Relaxed structures: I4/mmm Ba2PbO4(001) on P42/mnm TiO2(100)

3 cells of Ba2PbO4(001) on 4 of TiO2(100), with [1-10] along [001]; the film is strained by +0.3% and −3.0% in the plane and +1.2% along its normal. The learned potential PET-MAD placed the film on the substrate, for up to three pairs of terminations. DFT then relaxed up to 6 Å on each side of the interface, with the rest of the substrate held and the rest of the film rigid, and the same atoms of each slab alone.

The interface (18 Ba, 100 O, 9 Pb and 32 Ti atoms), relaxed in r2SCAN+rVV10:
159
Lattice="-5.9148 0 0 -2.9574 -9.175 0 0 0 51.2" pbc="T T F"
O -5.917 -7.46 6.589
O -2.959 -7.46 6.589
O -5.917 -2.873 6.589
O -2.959 -2.873 6.589
Ti -7.397 -6.964 7.564
Ti -4.44 -6.964 7.564
Ti -4.44 -2.377 7.564
Ti -1.482 -2.377 7.564
O -5.912 -5.762 8.346
O -2.955 -5.762 8.346
O -5.912 -1.175 8.346
O -2.955 -1.175 8.346
O -7.393 -8.17 8.933
O -4.435 -8.17 8.933
O -4.435 -3.583 8.933
O -1.478 -3.583 8.933
Ti -5.925 -4.62 9.806
Ti -2.967 -4.62 9.806
Ti -5.925 -0.033 9.806
Ti -2.967 -0.033 9.806
O -7.394 -5.435 10.701
O -4.437 -5.435 10.701
O -4.437 -0.848 10.701
O -1.479 -0.848 10.701
O -5.914 -7.725 11.215
O -2.957 -7.725 11.215
O -5.914 -3.138 11.215
O -2.957 -3.138 11.215
Ti -7.393 -6.881 12.12
Ti -4.436 -6.881 12.12
Ti -4.436 -2.294 12.12
Ti -1.479 -2.294 12.12
O -5.915 -5.983 13.018
O -2.957 -5.983 13.018
O -5.915 -1.396 13.018
O -2.957 -1.396 13.018
O -7.393 -8.277 13.515
O -4.436 -8.277 13.515
O -4.436 -3.689 13.515
O -1.479 -3.689 13.515
Ti -5.915 -4.588 14.413
Ti -2.957 -4.588 14.413
Ti -2.957 0 14.413
Ti 0 0 14.413
O -7.394 -5.485 15.311
O -4.436 -5.485 15.311
O -4.436 -0.898 15.311
O -1.479 -0.898 15.311
O -5.915 -7.779 15.809
O -2.957 -7.779 15.809
O -5.915 -3.192 15.809
O -2.957 -3.192 15.809
Ti -7.393 -6.881 16.707
Ti -4.436 -6.881 16.707
Ti -4.436 -2.294 16.707
Ti -1.479 -2.294 16.707
O -5.915 -5.983 17.605
O -2.957 -5.983 17.605
O -5.915 -1.396 17.605
O -2.957 -1.396 17.605
O -7.393 -8.277 18.103
O -4.436 -8.277 18.103
O -4.436 -3.689 18.103
O -1.479 -3.689 18.103
Ti -5.915 -4.588 19.001
Ti -2.957 -4.588 19.001
Ti -2.957 0 19.001
Ti 0 0 19.001
O -7.392 -5.446 19.916
O -4.439 -5.447 19.918
O -4.44 -0.859 19.909
O -1.476 -0.859 19.908
O -5.914 -7.746 20.448
O -2.96 -7.736 20.437
O -5.915 -3.151 20.422
O -2.959 -3.161 20.431
Ti -7.401 -6.897 21.319
Ti -4.428 -6.894 21.319
Ti -4.443 -2.311 21.299
Ti -1.474 -2.312 21.299
O -5.917 -5.881 22.208
O -2.958 -5.849 22.221
O -5.917 -1.276 22.208
O -2.96 -1.286 22.153
O -7.414 -8.063 22.791
O -4.422 -8.061 22.798
O -4.456 -3.469 22.781
O -1.462 -3.47 22.775
Ti -2.961 -0.061 23.481
Ti -5.916 -4.669 23.55
Ti -2.96 -4.596 23.568
Ti -5.922 -0.089 23.607
O -4.4 -0.595 24.537
O -1.526 -0.612 24.53
O -7.402 -5.109 24.581
O -4.433 -5.128 24.574
O -2.984 -3.04 26.802
O -3.024 -8.885 27.025
O -5.986 -6.526 27.029
Ba -3.021 -6.151 27.027
Ba -6.004 -3.01 27.057
Ba -3.018 -0.037 27.104
O -4.526 -4.606 28.842
O -1.536 -4.619 28.871
Pb -3.026 -3.092 28.944
O -4.521 -1.561 28.914
O -1.525 -1.561 28.934
Pb -3.02 -9.16 29.128
Pb -5.98 -6.172 29.106
O -7.451 -7.677 29.444
O -4.499 -7.669 29.436
Ba -3.023 -6.005 31.015
Ba -5.981 -3.083 30.968
Ba -3.021 -0.164 31.022
O -3.033 -3.107 31.141
O -5.972 -5.842 31.248
O -5.978 -0.304 31.271
O -3.023 -6.142 33.564
O -5.98 -3.084 33.564
O -3.023 -0.025 33.564
Ba -5.98 -6.139 33.79
Ba -3.023 -3.081 33.79
Ba -0.065 -0.022 33.79
O -7.459 -7.671 35.745
O -4.501 -7.671 35.747
Pb -3.023 -6.141 35.745
O -4.502 -4.612 35.745
O -1.544 -4.612 35.747
Pb -5.98 -3.083 35.745
O -4.501 -1.554 35.747
O -1.544 -1.554 35.745
Pb -3.023 -0.025 35.745
Ba -5.98 -6.139 37.7
Ba -3.022 -3.081 37.7
Ba -0.065 -0.023 37.7
O -3.023 -6.141 37.928
O -5.981 -3.083 37.928
O -3.023 -0.025 37.928
O -5.979 -6.136 40.26
O -3.022 -3.078 40.26
O -0.065 -0.02 40.26
Ba -3.028 -6.143 40.479
Ba -5.985 -3.084 40.479
Ba -3.028 -0.026 40.479
O -7.461 -7.666 42.444
O -4.509 -7.677 42.444
Pb -5.979 -6.14 42.434
O -4.504 -4.608 42.444
O -1.552 -4.619 42.444
Pb -3.022 -3.082 42.434
O -4.509 -1.561 42.444
O -1.546 -1.55 42.444
Pb -0.064 -0.023 42.434
Ba -3.02 -6.142 44.379
Ba -5.977 -3.083 44.379
Ba -3.02 -0.025 44.379
O -5.979 -6.141 44.576
O -3.022 -3.082 44.576
O -0.065 -0.024 44.576

The strained slab of I4/mmm Ba2PbO4(001) alone (18 Ba, 36 O and 9 Pb atoms), relaxed in r2SCAN+rVV10:
63
Lattice="-5.9148 0 0 -2.9574 -9.175 0 0 0 30.72" pbc="T T F"
O -6.084 -6.404 6.511
O -2.917 -2.799 6.517
O -0.09 -0.027 6.612
Ba -2.988 -6.278 6.74
Ba -6.036 -2.921 6.739
Ba -3.025 -0.015 6.782
O -4.512 -4.599 8.388
O -1.557 -4.608 8.525
Pb -5.982 -6.127 8.628
Pb -3.036 -3.079 8.634
O -4.48 -7.635 8.745
O -4.534 -1.568 8.742
O -7.455 -7.673 8.791
O -1.562 -1.538 8.821
Pb -0.074 -0.017 8.759
Ba -3.029 -6.088 10.631
Ba -5.985 -3.122 10.632
Ba -3.033 -0.011 10.646
O -5.95 -5.983 10.815
O -3.079 -3.232 10.819
O -0.064 -0.009 10.915
O -3.03 -6.135 13.195
O -5.987 -3.077 13.195
O -3.03 -0.019 13.195
Ba -5.987 -6.132 13.42
Ba -3.03 -3.074 13.42
Ba -0.072 -0.015 13.42
O -7.466 -7.664 15.376
O -4.508 -7.664 15.377
Pb -3.029 -6.134 15.376
O -4.508 -4.606 15.376
O -1.55 -4.606 15.377
Pb -5.987 -3.076 15.376
O -4.508 -1.547 15.377
O -1.551 -1.547 15.376
Pb -3.029 -0.018 15.376
Ba -5.986 -6.133 17.331
Ba -3.029 -3.074 17.331
Ba -0.071 -0.016 17.331
O -3.03 -6.135 17.558
O -5.988 -3.076 17.558
O -3.03 -0.018 17.558
O -5.986 -6.13 19.89
O -3.029 -3.071 19.89
O -0.071 -0.013 19.89
Ba -3.035 -6.136 20.109
Ba -5.992 -3.078 20.109
Ba -3.035 -0.019 20.109
O -7.468 -7.66 22.075
O -4.516 -7.67 22.074
Pb -5.986 -6.133 22.064
O -4.511 -4.601 22.075
O -1.558 -4.612 22.074
Pb -3.029 -3.075 22.064
O -4.516 -1.554 22.074
O -1.553 -1.543 22.075
Pb -0.071 -0.017 22.064
Ba -3.027 -6.135 24.009
Ba -5.984 -3.077 24.009
Ba -3.027 -0.018 24.009
O -5.986 -6.134 24.206
O -3.029 -3.076 24.206
O -0.071 -0.017 24.206
